Relaxed point defects in BaZn2P2 (Pnma)

Each is one defect in a periodic cell, named by the atoms that it adds and removes. Nearby atoms may have rearranged, and its site needn't be the most stable one. Unless it was free, the lattice is the bulk crystal's, which may come from another functional.

One P vacancy (Ba12P23Zn24, charge +3), loosely relaxed in r2SCAN+rVV10:
59
Lattice="-9.6887 0 0 0 0 -10.5147 0 -12.2995 0" pbc="T T T"
P -6.304 -7.139 -10.097
P -6.3 -3.097 -10.097
Zn -8.73 -7.161 -9.994
Zn -8.726 -3.09 -9.99
Zn -9.113 -11.276 -9.948
Zn -5.265 -5.12 -9.263
Zn -5.117 -1.354 -9.156
Zn -5.11 -8.878 -9.149
P -9.427 -9.241 -8.856
P -9.455 -5.128 -8.854
P -9.43 -1.014 -8.855
Ba -2.358 -7.125 -8.699
Ba -2.359 -3.134 -8.703
Ba -2.553 -11.285 -8.636
Ba -7.312 -11.28 -7.094
Ba -7.315 -7.163 -7.05
Ba -7.316 -3.087 -7.05
P -4.649 -9.258 -6.906
P -4.638 -5.12 -6.932
P -4.649 -0.985 -6.913
Zn -0.442 -9.232 -6.483
Zn -0.435 -5.123 -6.484
Zn -0.44 -1.013 -6.485
Zn -3.867 -11.274 -5.759
Zn -3.88 -7.147 -5.817
Zn -3.878 -3.089 -5.818
P -1.438 -11.272 -5.688
P -1.429 -7.178 -5.721
P -1.425 -3.063 -5.722
P -8.247 -9.24 -4.795
P -8.267 -5.126 -4.808
P -8.244 -1.013 -4.791
Zn -5.82 -9.224 -4.692
Zn -5.81 -5.129 -4.724
Zn -5.815 -1.043 -4.701
Zn -9.241 -11.275 -4.039
Zn -9.238 -7.175 -4.021
Zn -9.242 -3.073 -4.016
P -5.053 -11.282 -3.562
P -5.057 -7.184 -3.619
P -5.057 -3.077 -3.616
Ba -2.372 -9.17 -3.48
Ba -2.386 -5.121 -3.461
Ba -2.371 -1.078 -3.479
Ba -7.22 -9.247 -1.779
Ba -7.252 -5.127 -1.846
Ba -7.213 -1.002 -1.783
P -0.211 -11.27 -1.661
P -0.237 -7.196 -1.653
P -0.236 -3.049 -1.648
Zn -4.114 -11.281 -1.409
Zn -4.413 -7.144 -1.282
Zn -4.414 -3.114 -1.281
Zn -0.968 -5.125 -0.56
Zn -1.014 -9.229 -0.54
Zn -1.015 -1.02 -0.539
P -3.533 -9.245 -0.41
P -3.417 -5.132 -0.446
P -3.527 -1.018 -0.411

One P vacancy (Ba12P23Zn24, charge -3), loosely relaxed in r2SCAN+rVV10:
59
Lattice="-9.6887 0 0 0 0 -10.5147 0 -12.2995 0" pbc="T T T"
P -6.312 -11.267 -10.053
P -6.301 -7.167 -10.109
P -6.291 -3.099 -10.09
Zn -8.725 -11.274 -9.963
Zn -8.728 -7.188 -9.994
Zn -8.726 -3.075 -9.977
Zn -5.285 -9.213 -9.35
Zn -5.311 -5.136 -9.278
Zn -5.288 -1.026 -9.339
P -9.476 -9.234 -8.811
P -9.454 -5.13 -8.839
P -9.477 -1.034 -8.819
Ba -2.524 -11.293 -8.693
Ba -2.427 -7.183 -8.695
Ba -2.45 -3.098 -8.687
Ba -7.262 -11.276 -7.082
Ba -7.286 -7.216 -7.068
P -4.637 -9.174 -7.047
Ba -7.277 -3.032 -7.05
P -4.627 -1.034 -7.044
P -4.645 -5.117 -6.914
Zn -0.45 -5.121 -6.473
Zn -0.486 -0.989 -6.45
Zn -0.487 -9.263 -6.441
Zn -3.923 -7.201 -5.814
Zn -3.928 -3.01 -5.79
Zn -4.111 -11.272 -5.729
P -1.571 -11.276 -5.666
P -1.451 -7.181 -5.681
P -1.443 -3.057 -5.676
P -8.202 -9.274 -4.81
P -8.23 -5.127 -4.825
P -8.179 -0.968 -4.815
Zn -5.657 -9.471 -4.701
Zn -5.759 -5.139 -4.675
Zn -5.634 -0.752 -4.628
Zn -9.27 -11.282 -4.029
Zn -9.194 -7.207 -4.03
Zn -9.198 -3.028 -4.035
P -5.081 -7.243 -3.603
P -5.09 -3.033 -3.597
Ba -2.434 -5.107 -3.453
Ba -2.5 -9.261 -3.401
Ba -2.512 -0.942 -3.387
Ba -7.199 -5.119 -1.869
Ba -7.162 -9.267 -1.844
Ba -7.181 -1.028 -1.819
P -0.213 -11.28 -1.662
P -0.203 -7.192 -1.685
P -0.207 -3.066 -1.686
Zn -4.474 -11.284 -1.479
Zn -4.349 -7.189 -1.246
Zn -4.349 -3.085 -1.242
Zn -0.928 -5.128 -0.562
Zn -0.946 -9.241 -0.536
Zn -0.963 -1.026 -0.528
P -3.366 -9.201 -0.403
P -3.391 -5.141 -0.427
P -3.38 -1.077 -0.396

One P vacancy (Ba12P23Zn24, charge +1), loosely relaxed in r2SCAN+rVV10:
59
Lattice="-9.6887 0 0 0 0 -10.5147 0 -12.2995 0" pbc="T T T"
P -6.32 -11.27 -10.091
P -6.29 -7.169 -10.084
P -6.284 -3.075 -10.087
Zn -8.761 -11.284 -9.98
Zn -8.734 -7.18 -9.983
Zn -8.728 -3.08 -9.988
Zn -5.321 -9.217 -9.287
Zn -5.297 -5.123 -9.277
Zn -5.32 -1.027 -9.293
P -9.488 -5.133 -8.863
P -9.497 -9.244 -8.841
P -9.496 -1.033 -8.836
Ba -2.448 -7.175 -8.709
Ba -2.445 -3.085 -8.709
Ba -2.471 -11.286 -8.624
Ba -7.294 -11.28 -7.08
Ba -7.322 -7.162 -7.086
Ba -7.322 -3.08 -7.087
P -4.619 -9.227 -6.954
P -4.627 -1.025 -6.962
P -4.626 -5.125 -6.925
Zn -0.481 -9.252 -6.48
Zn -0.444 -5.127 -6.499
Zn -0.477 -0.994 -6.478
Zn -3.87 -7.173 -5.816
Zn -3.867 -3.073 -5.816
Zn -4.062 -11.278 -5.665
P -1.413 -7.181 -5.7
P -1.406 -3.07 -5.706
P -1.52 -11.273 -5.637
P -8.197 -9.254 -4.82
Zn -5.759 -9.231 -4.805
P -8.234 -5.126 -4.819
P -8.195 -0.998 -4.818
Zn -5.75 -1.02 -4.799
Zn -5.805 -5.124 -4.742
Zn -9.239 -11.277 -4.033
Zn -9.206 -7.184 -4.031
Zn -9.198 -3.067 -4.029
P -5.037 -7.217 -3.607
P -5.031 -3.038 -3.61
Ba -2.371 -5.125 -3.463
Ba -2.368 -9.217 -3.44
Ba -2.359 -1.049 -3.441
Ba -7.243 -9.214 -1.83
Ba -7.231 -5.126 -1.825
Ba -7.231 -1.033 -1.83
P -0.212 -11.261 -1.678
P -0.21 -7.175 -1.678
P -0.203 -3.057 -1.676
Zn -4.398 -7.178 -1.256
Zn -4.397 -3.08 -1.256
Zn -4.369 -11.281 -0.992
Zn -0.966 -5.123 -0.551
P -3.41 -9.229 -0.453
Zn -0.966 -9.239 -0.527
P -3.415 -5.129 -0.458
P -3.402 -1.033 -0.457
Zn -0.956 -1.006 -0.533

One P vacancy (Ba12P23Zn24, charge -1), relaxed in r2SCAN+rVV10:
59
Lattice="-9.6887 0 0 0 0 -10.5147 0 -12.2995 0" pbc="T T T"
P -6.308 -11.279 -10.056
P -6.309 -7.151 -10.139
P -6.274 -3.074 -10.053
Zn -8.733 -11.269 -9.961
Zn -8.736 -7.195 -10.018
Zn -8.726 -3.083 -9.95
Zn -5.301 -9.189 -9.381
Zn -5.298 -5.129 -9.277
Zn -5.289 -1.018 -9.267
P -9.47 -5.141 -8.851
P -9.503 -9.237 -8.842
P -9.475 -1.029 -8.801
Ba -2.527 -11.29 -8.672
Ba -2.422 -7.22 -8.741
Ba -2.434 -3.128 -8.67
Ba -7.266 -11.258 -7.082
P -4.613 -9.126 -7.118
Ba -7.301 -7.172 -7.113
Ba -7.298 -3.043 -7.043
P -4.633 -5.089 -6.919
P -4.645 -0.982 -6.893
Zn -0.471 -9.248 -6.466
Zn -0.449 -5.125 -6.488
Zn -0.497 -0.973 -6.458
Zn -3.889 -7.165 -5.855
Zn -3.892 -3.021 -5.776
P -1.552 -11.261 -5.659
Zn -4.117 -11.145 -5.688
P -1.437 -7.18 -5.699
P -1.417 -3.057 -5.672
Zn -5.665 -9.327 -4.849
P -8.192 -9.239 -4.838
P -8.237 -5.115 -4.821
P -8.187 -0.962 -4.778
Zn -5.791 -5.128 -4.715
Zn -5.721 -0.862 -4.61
Zn -9.261 -11.251 -4.039
Zn -9.196 -7.195 -4.034
Zn -9.199 -3.032 -4.014
P -5.05 -7.214 -3.635
P -5.045 -3.042 -3.572
Ba -2.376 -5.139 -3.457
Ba -2.469 -9.234 -3.446
Ba -2.416 -1.018 -3.383
Ba -7.126 -9.255 -1.879
Ba -7.224 -5.118 -1.831
P -0.201 -11.284 -1.672
P -0.221 -7.208 -1.691
P -0.209 -3.076 -1.657
Ba -7.254 -1.064 -1.739
Zn -4.478 -11.434 -1.344
Zn -4.363 -7.21 -1.274
Zn -4.353 -3.096 -1.224
Zn -0.982 -9.282 -0.562
P -3.436 -9.3 -0.494
Zn -0.947 -5.148 -0.546
Zn -0.956 -1.027 -0.489
P -3.398 -5.169 -0.44
P -3.371 -1.087 -0.357

One P vacancy (Ba12P23Zn24, charge +2, atomic moments summing to 0.3 μB), loosely relaxed in r2SCAN+rVV10:
59
Lattice="-9.6887 0 0 0 0 -10.5147 0 -12.2995 0" pbc="T T T"
P -6.301 -7.157 -10.088
P -6.296 -3.082 -10.093
Zn -8.96 -11.274 -9.955
Zn -8.73 -7.167 -9.983
Zn -8.729 -3.085 -9.983
Zn -5.28 -5.122 -9.264
Zn -5.179 -9.016 -9.205
Zn -5.175 -1.231 -9.206
P -9.455 -9.235 -8.855
P -9.469 -5.127 -8.855
P -9.457 -1.018 -8.856
Ba -2.509 -11.279 -8.659
Ba -2.397 -7.14 -8.704
Ba -2.395 -3.123 -8.709
Ba -7.301 -11.274 -7.126
Ba -7.312 -7.163 -7.061
Ba -7.313 -3.09 -7.059
P -4.651 -9.259 -6.917
P -4.638 -5.122 -6.929
P -4.65 -0.984 -6.92
Zn -0.446 -9.227 -6.488
Zn -0.441 -5.124 -6.489
Zn -0.442 -1.018 -6.487
Zn -3.872 -11.272 -5.771
Zn -3.883 -7.162 -5.813
Zn -3.879 -3.079 -5.816
P -1.435 -11.272 -5.688
P -1.437 -7.175 -5.718
P -1.432 -3.068 -5.718
P -8.246 -9.236 -4.798
P -8.261 -5.128 -4.808
P -8.244 -1.016 -4.796
Zn -5.819 -9.23 -4.695
Zn -5.809 -5.128 -4.718
Zn -5.817 -1.027 -4.696
Zn -9.234 -11.274 -4.029
Zn -9.237 -7.176 -4.017
Zn -9.239 -3.075 -4.016
P -5.052 -11.277 -3.556
P -5.053 -7.185 -3.612
P -5.054 -3.07 -3.614
Ba -2.368 -9.175 -3.467
Ba -2.384 -5.123 -3.457
Ba -2.366 -1.071 -3.468
Ba -7.217 -9.27 -1.754
Ba -7.246 -5.126 -1.828
Ba -7.22 -0.974 -1.756
P -0.217 -11.272 -1.657
P -0.229 -7.191 -1.653
P -0.233 -3.053 -1.652
Zn -4.154 -11.281 -1.373
Zn -4.408 -7.167 -1.269
Zn -4.411 -3.092 -1.273
Zn -0.971 -5.125 -0.553
Zn -0.996 -9.234 -0.531
P -3.425 -5.131 -0.452
Zn -1 -1.013 -0.528
P -3.498 -9.251 -0.414
P -3.496 -1.013 -0.415

One P vacancy (Ba12P23Zn24, charge -2, atomic moments summing to 0.5 μB), relaxed in r2SCAN+rVV10:
59
Lattice="-9.6887 0 0 0 0 -10.5147 0 -12.2995 0" pbc="T T T"
P -6.311 -11.276 -10.051
P -6.302 -7.163 -10.123
P -6.287 -3.088 -10.079
Zn -8.729 -11.272 -9.963
Zn -8.73 -7.191 -10.008
Zn -8.728 -3.082 -9.961
Zn -5.288 -9.209 -9.357
Zn -5.308 -5.131 -9.278
Zn -5.283 -1.026 -9.311
P -9.486 -9.235 -8.824
P -9.466 -5.14 -8.844
P -9.476 -1.035 -8.809
Ba -2.528 -11.288 -8.689
Ba -2.426 -7.207 -8.713
Ba -2.448 -3.116 -8.68
Ba -7.271 -11.264 -7.085
P -4.624 -9.155 -7.071
Ba -7.295 -7.191 -7.096
Ba -7.281 -3.044 -7.053
P -4.631 -1.018 -6.986
P -4.636 -5.106 -6.918
Zn -0.484 -9.256 -6.458
Zn -0.45 -5.123 -6.48
Zn -0.492 -0.98 -6.454
Zn -3.908 -7.181 -5.829
Zn -3.91 -3.019 -5.784
P -1.56 -11.269 -5.665
Zn -4.122 -11.223 -5.702
P -1.447 -7.181 -5.687
P -1.431 -3.056 -5.672
Zn -5.669 -9.391 -4.785
P -8.198 -9.252 -4.827
P -8.236 -5.118 -4.822
P -8.18 -0.967 -4.798
Zn -5.779 -5.135 -4.702
Zn -5.673 -0.808 -4.642
Zn -9.262 -11.266 -4.036
Zn -9.202 -7.201 -4.032
Zn -9.204 -3.028 -4.022
P -5.066 -7.227 -3.616
P -5.068 -3.047 -3.587
Ba -2.402 -5.125 -3.453
Ba -2.5 -9.248 -3.412
Ba -2.475 -0.992 -3.383
Ba -7.136 -9.255 -1.855
Ba -7.212 -5.118 -1.846
Ba -7.206 -1.043 -1.778
P -0.206 -11.277 -1.668
P -0.208 -7.192 -1.688
P -0.208 -3.072 -1.669
Zn -4.468 -11.347 -1.419
Zn -4.353 -7.197 -1.249
Zn -4.351 -3.089 -1.235
Zn -0.942 -5.137 -0.553
Zn -0.955 -9.25 -0.547
Zn -0.958 -1.026 -0.508
P -3.387 -9.234 -0.426
P -3.395 -5.151 -0.432
P -3.371 -1.081 -0.379

One Ba vacancy (Ba11P24Zn24, charge -2), loosely relaxed in r2SCAN+rVV10:
59
Lattice="-9.6887 0 0 0 0 -10.5147 0 -12.2995 0" pbc="T T T"
P -6.291 -7.173 -10.09
P -6.289 -3.059 -10.087
P -6.256 -11.265 -10.02
Zn -8.732 -7.175 -9.986
Zn -8.731 -3.075 -9.985
Zn -8.586 -11.274 -9.62
Zn -5.335 -5.12 -9.266
Zn -5.342 -9.243 -9.218
Zn -5.344 -0.992 -9.216
P -9.513 -9.209 -8.863
P -9.512 -1.05 -8.86
P -9.482 -5.13 -8.849
Ba -2.459 -11.279 -8.709
Ba -2.461 -7.208 -8.698
Ba -2.462 -3.063 -8.699
Ba -7.306 -7.278 -7.075
Ba -7.307 -2.97 -7.074
P -4.625 -9.208 -6.927
P -4.64 -5.122 -6.935
P -4.619 -1.038 -6.927
Zn -0.386 -9.298 -6.497
Zn -0.442 -5.126 -6.485
Zn -0.387 -0.954 -6.496
Zn -3.942 -11.273 -5.829
Zn -3.871 -7.184 -5.813
Zn -3.872 -3.06 -5.811
P -1.494 -11.275 -5.708
P -1.417 -7.187 -5.704
P -1.421 -3.065 -5.708
Zn -5.86 -9.352 -4.801
P -8.251 -9.26 -4.831
P -8.223 -5.124 -4.831
P -8.253 -0.994 -4.829
Zn -5.86 -0.918 -4.801
Zn -5.794 -5.131 -4.731
Zn -9.25 -11.276 -4.053
Zn -9.19 -7.2 -4.035
Zn -9.192 -3.052 -4.034
P -5.041 -11.283 -3.57
P -5.055 -7.201 -3.613
P -5.055 -3.057 -3.611
Ba -2.382 -9.242 -3.469
Ba -2.376 -5.118 -3.462
Ba -2.382 -1.02 -3.465
Ba -7.241 -9.262 -1.812
Ba -7.224 -5.111 -1.833
Ba -7.246 -0.972 -1.812
P -0.19 -11.267 -1.673
P -0.207 -7.159 -1.684
P -0.206 -3.074 -1.681
Zn -4.396 -7.183 -1.262
Zn -4.393 -3.076 -1.263
Zn -4.414 -11.282 -1.222
P -3.408 -9.228 -0.452
Zn -0.957 -9.249 -0.542
Zn -0.967 -5.123 -0.54
Zn -0.955 -0.997 -0.54
P -3.416 -5.133 -0.433
P -3.405 -1.04 -0.449

One interstitial P atom (Ba12P25Zn24, charge +1), loosely relaxed in r2SCAN+rVV10:
61
Lattice="-9.6887 0 0 0 0 -10.5147 0 -12.2995 0" pbc="T T T"
Zn -8.848 -11.598 -10.108
P -6.415 -11.514 -10.134
P -6.237 -6.992 -10.098
P -6.294 -3.064 -10.085
Zn -8.682 -7.096 -10.046
Zn -8.723 -3.116 -9.99
P -7.358 -9.612 -9.466
Zn -5.256 -5.03 -9.263
Zn -5.295 -1.116 -9.2
Zn -5.056 -8.852 -9.145
P -9.522 -9.289 -8.873
P -9.465 -5.141 -8.841
P -9.545 -1.136 -8.829
Ba -2.48 -11.338 -8.704
Ba -2.342 -7.133 -8.706
Ba -2.445 -3.097 -8.694
Ba -7.263 -7.183 -7.09
Ba -7.301 -3.132 -7.075
Ba -7.207 -11.378 -6.989
P -4.514 -9.243 -6.896
P -4.599 -5.143 -6.929
P -4.592 -1.072 -6.904
Zn -0.407 -9.276 -6.462
Zn -0.418 -5.144 -6.48
Zn -0.439 -1.063 -6.473
Zn -3.819 -11.329 -5.786
Zn -3.812 -7.171 -5.807
Zn -3.853 -3.127 -5.786
P -1.403 -11.317 -5.697
P -1.382 -7.203 -5.699
P -1.423 -3.108 -5.701
P -8.214 -9.266 -4.864
Zn -5.749 -9.226 -4.774
P -8.219 -5.16 -4.821
P -8.23 -1.094 -4.825
Zn -5.776 -5.148 -4.737
Zn -5.771 -1.101 -4.72
Zn -9.196 -11.328 -4.038
Zn -9.194 -7.208 -4.031
Zn -9.242 -3.128 -4.037
P -5.033 -11.301 -3.622
P -5.004 -7.184 -3.618
P -5.014 -3.123 -3.584
Ba -2.374 -9.254 -3.468
Ba -2.387 -1.065 -3.453
Ba -2.351 -5.147 -3.442
Ba -7.136 -9.219 -1.95
Ba -7.209 -5.108 -1.86
Ba -7.23 -1.153 -1.914
P -0.259 -11.304 -1.703
P -0.193 -7.199 -1.662
P -0.223 -3.086 -1.672
Zn -4.398 -11.28 -1.267
Zn -4.352 -7.166 -1.269
Zn -4.391 -3.109 -1.233
Zn -0.979 -9.255 -0.579
Zn -1.035 -1.084 -0.557
Zn -0.949 -5.123 -0.547
P -3.45 -9.242 -0.428
P -3.385 -5.146 -0.426
P -3.484 -1.035 -0.429

One interstitial P atom (Ba12P25Zn24, charge +3), loosely relaxed in r2SCAN+rVV10:
61
Lattice="-9.6887 0 0 0 0 -10.5147 0 -12.2995 0" pbc="T T T"
P -6.322 -7.175 -10.05
Zn -8.856 -3.27 -10.058
P -6.35 -11.464 -10.041
Zn -8.849 -11.094 -10.049
Zn -8.748 -7.187 -9.98
P -6.357 -2.896 -10.048
Zn -5.266 -9.146 -9.174
Zn -5.272 -5.204 -9.177
P -7.358 -1.041 -9.203
Zn -4.845 -1.036 -9.153
P -9.539 -1.032 -8.923
P -9.52 -9.202 -8.827
P -9.52 -5.173 -8.833
Ba -2.422 -11.21 -8.676
Ba -2.451 -7.202 -8.698
Ba -2.426 -3.168 -8.67
Ba -7.252 -11.212 -6.954
Ba -7.326 -7.197 -7.038
P -4.624 -9.236 -6.891
P -4.623 -5.134 -6.893
Ba -7.248 -3.165 -6.948
P -4.501 -1.034 -6.86
Zn -0.436 -5.14 -6.452
Zn -0.421 -1.031 -6.452
Zn -0.44 -9.223 -6.445
Zn -3.826 -11.265 -5.781
Zn -3.873 -7.181 -5.783
Zn -3.829 -3.103 -5.778
P -1.404 -11.276 -5.698
P -1.438 -7.179 -5.699
P -1.402 -3.09 -5.697
P -8.258 -1.038 -4.861
P -8.254 -9.208 -4.76
P -8.253 -5.173 -4.762
Zn -5.774 -1.04 -4.755
Zn -5.804 -9.217 -4.679
Zn -5.803 -5.192 -4.683
Zn -9.235 -11.268 -4.03
Zn -9.262 -7.189 -3.967
Zn -9.228 -3.11 -4.035
P -5.05 -11.299 -3.61
P -5.039 -7.197 -3.579
P -5.06 -3.09 -3.618
Ba -2.389 -5.155 -3.45
Ba -2.356 -1.032 -3.503
Ba -2.397 -9.209 -3.442
Ba -7.257 -1.02 -1.958
Ba -7.21 -9.214 -1.796
Ba -7.212 -5.14 -1.801
P -0.234 -11.256 -1.676
P -0.236 -3.098 -1.676
P -0.291 -7.176 -1.617
Zn -4.326 -11.341 -1.33
Zn -4.329 -3.022 -1.344
Zn -4.451 -7.184 -1.243
Zn -0.961 -1.026 -0.616
Zn -1.041 -9.215 -0.541
Zn -1.046 -5.14 -0.537
P -3.355 -1.038 -0.466
P -3.561 -9.278 -0.413
P -3.565 -5.093 -0.425

One interstitial P atom (Ba12P25Zn24, charge -1), loosely relaxed in r2SCAN+rVV10:
61
Lattice="-9.6887 0 0 0 0 -10.5147 0 -12.2995 0" pbc="T T T"
P -6.091 -3.255 -10.164
P -6.233 -11.157 -10.074
P -6.258 -7.149 -10.09
Zn -8.535 -3.467 -10.078
Zn -8.734 -11.104 -10.023
Zn -8.698 -7.173 -9.969
Zn -5.301 -9.141 -9.278
Zn -5.181 -5.2 -9.265
P -8.113 -1.423 -9.238
Zn -5.478 -1.065 -9.218
P -9.462 -9.148 -8.826
P -9.461 -5.205 -8.807
Ba -2.726 -11.204 -8.654
Ba -2.402 -7.188 -8.684
Ba -2.383 -3.048 -8.737
P -0.272 -0.516 -8.697
Ba -7.33 -11.315 -7.109
Ba -7.305 -7.201 -7.075
Ba -7.211 -3.178 -7.005
P -4.658 -9.203 -6.905
P -4.569 -5.16 -6.924
P -4.627 -1.033 -6.902
Zn -0.462 -9.229 -6.485
Zn -0.428 -5.127 -6.461
Zn -0.555 -0.954 -6.377
Zn -3.846 -7.188 -5.788
Zn -3.834 -3.09 -5.81
Zn -3.922 -11.257 -5.725
P -1.419 -7.172 -5.678
P -1.412 -3.078 -5.684
P -1.503 -11.205 -5.609
P -8.229 -9.249 -4.824
P -8.225 -5.168 -4.799
P -8.252 -1.042 -4.813
Zn -5.803 -9.238 -4.721
Zn -5.753 -5.181 -4.736
Zn -5.807 -1.031 -4.712
Zn -9.209 -11.278 -4.004
Zn -9.199 -7.215 -4.023
Zn -9.198 -3.095 -3.98
P -5.068 -11.272 -3.563
P -5.008 -7.201 -3.582
P -5.014 -3.108 -3.626
Ba -2.364 -9.194 -3.4
Ba -2.334 -5.134 -3.432
Ba -2.392 -1.024 -3.431
Ba -7.136 -5.19 -1.9
Ba -7.189 -9.216 -1.832
Ba -7.181 -1.053 -1.773
P -0.192 -11.268 -1.662
P -0.142 -7.202 -1.674
P -0.184 -3.078 -1.613
Zn -4.312 -3.138 -1.284
Zn -4.375 -11.263 -1.243
Zn -4.338 -7.176 -1.23
Zn -0.941 -9.226 -0.502
Zn -0.884 -5.18 -0.544
P -3.463 -1.039 -0.465
Zn -1.028 -0.953 -0.517
P -3.37 -9.212 -0.436
P -3.288 -5.169 -0.441

One interstitial Ba atom (Ba13P24Zn24, charge +2), relaxed in r2SCAN+rVV10:
61
Lattice="-9.6887 0 0 0 0 -10.5147 0 -12.2995 0" pbc="T T T"
P -6.295 -7.168 -10.166
P -6.249 -11.238 -10.079
Zn -8.689 -7.176 -10.062
P -6.255 -3.099 -10.077
Zn -8.694 -11.214 -10
Zn -8.704 -3.135 -9.996
Zn -5.364 -9.169 -9.319
Zn -5.38 -5.17 -9.315
Zn -5.414 -1.022 -9.218
Ba -2.398 -10.695 -9.02
Ba -2.422 -3.67 -9.009
P -9.432 -9.17 -8.903
P -9.447 -5.195 -8.908
P -9.27 -1.028 -8.831
Ba -2.472 -7.189 -8.749
Ba -2.477 -1.032 -7.635
Ba -7.367 -11.22 -7.088
Ba -7.318 -7.18 -7.104
Ba -7.365 -3.132 -7.083
P -4.658 -9.206 -6.986
P -4.663 -5.137 -6.985
P -5.114 -1.023 -6.744
Zn -0.433 -9.193 -6.527
Zn -0.435 -5.147 -6.53
Zn -0.05 -1.022 -6.231
Zn -3.897 -7.171 -5.863
P -1.456 -11.265 -5.766
Zn -3.999 -11.223 -5.801
P -1.455 -7.171 -5.768
Zn -4.001 -3.121 -5.801
P -1.453 -3.08 -5.753
P -8.29 -9.248 -4.837
Zn -5.847 -9.238 -4.756
P -8.29 -5.108 -4.84
Zn -5.849 -5.123 -4.754
P -8.231 -1.027 -4.55
Zn -5.876 -1.027 -4.502
Zn -9.227 -7.177 -4.102
Zn -9.246 -11.262 -3.94
Zn -9.25 -3.092 -3.94
P -5.114 -7.181 -3.721
P -5.033 -11.269 -3.562
P -5.035 -3.088 -3.563
Ba -2.408 -9.198 -3.534
Ba -2.414 -5.149 -3.535
Ba -2.39 -1.022 -3.357
Ba -7.222 -9.238 -1.857
Ba -7.228 -5.091 -1.855
P -0.134 -7.169 -1.788
P -0.271 -11.247 -1.618
P -0.274 -3.088 -1.617
Ba -7.282 -1.009 -1.644
Zn -4.501 -7.18 -1.425
Zn -4.391 -11.266 -1.224
Zn -4.39 -3.099 -1.22
Zn -0.922 -9.094 -0.706
Zn -0.927 -5.248 -0.704
P -3.458 -9.096 -0.608
P -3.446 -5.273 -0.607
Zn -0.966 -1.024 -0.405
P -3.399 -1.036 -0.265

One interstitial Ba atom (Ba13P24Zn24, charge +1, atomic moments summing to 0.4 μB), loosely relaxed in r2SCAN+rVV10:
61
Lattice="-9.6887 0 0 0 0 -10.5147 0 -12.2995 0" pbc="T T T"
P -6.287 -7.166 -10.166
P -6.239 -11.236 -10.067
Zn -8.683 -7.177 -10.061
P -6.251 -3.101 -10.075
Zn -8.684 -11.217 -9.989
Zn -8.704 -3.146 -9.994
Zn -5.352 -9.167 -9.319
Zn -5.367 -5.167 -9.314
Zn -5.419 -1.024 -9.211
Ba -2.357 -10.69 -9.048
Ba -2.388 -3.648 -9.007
P -9.415 -9.162 -8.905
P -9.432 -5.201 -8.905
P -9.295 -1.039 -8.839
Ba -2.479 -7.183 -8.733
Ba -2.502 -1.002 -7.625
Ba -7.363 -11.226 -7.086
Ba -7.304 -7.182 -7.113
Ba -7.377 -3.127 -7.085
P -4.65 -9.209 -6.99
P -4.661 -5.143 -6.985
P -5.136 -1.05 -6.722
Zn -0.445 -9.182 -6.528
Zn -0.446 -5.144 -6.528
Zn -0.079 -1.026 -6.222
Zn -3.903 -7.173 -5.872
P -1.457 -11.26 -5.754
Zn -4.006 -11.219 -5.81
P -1.458 -7.165 -5.766
Zn -4.013 -3.124 -5.809
P -1.466 -3.078 -5.766
P -8.29 -9.245 -4.834
Zn -5.841 -9.233 -4.755
P -8.289 -5.108 -4.843
Zn -5.845 -5.122 -4.754
P -8.251 -1.028 -4.553
Zn -5.893 -1.03 -4.488
Zn -9.227 -7.174 -4.113
Zn -9.256 -11.257 -3.944
Zn -9.255 -3.101 -3.945
P -5.106 -7.177 -3.714
P -5.042 -11.27 -3.564
P -5.048 -3.088 -3.561
Ba -2.399 -9.201 -3.529
Ba -2.411 -5.141 -3.531
Ba -2.38 -1.024 -3.361
Ba -7.221 -9.242 -1.856
Ba -7.228 -5.097 -1.858
P -0.134 -7.167 -1.792
P -0.257 -11.247 -1.608
P -0.274 -3.102 -1.614
Ba -7.29 -1.012 -1.637
Zn -4.485 -7.177 -1.42
Zn -4.392 -11.272 -1.227
Zn -4.386 -3.095 -1.227
Zn -0.909 -9.091 -0.711
Zn -0.924 -5.257 -0.706
P -3.453 -9.104 -0.613
P -3.445 -5.264 -0.603
Zn -0.975 -1.026 -0.415
P -3.411 -1.037 -0.285

One interstitial Zn atom (Ba12P24Zn25, charge +2), loosely relaxed in r2SCAN+rVV10:
61
Lattice="-9.6887 0 0 0 0 -10.5147 0 -12.2995 0" pbc="T T T"
P -6.296 -11.3 -10.109
P -6.302 -7.166 -10.084
P -6.295 -3.03 -10.105
Zn -8.808 -11.136 -10.049
Zn -8.732 -7.172 -10.005
Zn -8.806 -3.218 -10.045
Zn -7.389 -1.02 -9.462
Zn -5.287 -9.178 -9.247
Zn -5.289 -5.154 -9.244
Zn -4.973 -1.019 -9.238
P -9.503 -5.161 -8.851
P -9.498 -9.2 -8.848
P -9.551 -1.04 -8.804
Ba -2.425 -11.223 -8.696
Ba -2.461 -7.174 -8.713
Ba -2.428 -3.149 -8.691
Ba -7.321 -7.154 -7.076
Ba -7.309 -11.186 -7.015
Ba -7.302 -3.177 -7.012
P -4.644 -9.225 -6.928
P -4.641 -5.116 -6.926
P -4.598 -1.02 -6.924
Zn -0.455 -9.211 -6.481
Zn -0.454 -5.132 -6.484
Zn -0.472 -1.026 -6.435
Zn -3.868 -11.258 -5.81
Zn -3.883 -7.169 -5.816
Zn -3.869 -3.079 -5.808
P -1.436 -11.262 -5.707
P -1.448 -7.171 -5.714
P -1.439 -3.082 -5.707
P -8.261 -1.022 -4.899
P -8.258 -9.208 -4.807
P -8.26 -5.138 -4.805
Zn -5.789 -1.024 -4.798
Zn -5.803 -9.204 -4.716
Zn -5.803 -5.148 -4.718
Zn -9.245 -11.266 -4.047
Zn -9.261 -7.173 -4.018
Zn -9.247 -3.079 -4.047
P -5.051 -11.282 -3.623
P -5.045 -7.174 -3.606
P -5.055 -3.065 -3.624
Ba -2.397 -9.207 -3.461
Ba -2.396 -5.128 -3.461
Ba -2.387 -1.028 -3.48
Ba -7.21 -1.017 -2.044
Ba -7.225 -9.188 -1.837
Ba -7.22 -5.135 -1.839
P -0.22 -11.26 -1.691
P -0.243 -7.165 -1.666
P -0.217 -3.072 -1.691
Zn -4.357 -11.302 -1.289
Zn -4.408 -7.178 -1.259
Zn -4.359 -3.055 -1.291
Zn -1.007 -9.203 -0.557
Zn -1.012 -5.136 -0.559
Zn -0.919 -1.023 -0.592
P -3.465 -9.243 -0.445
P -3.471 -5.117 -0.443
P -3.352 -1.033 -0.448
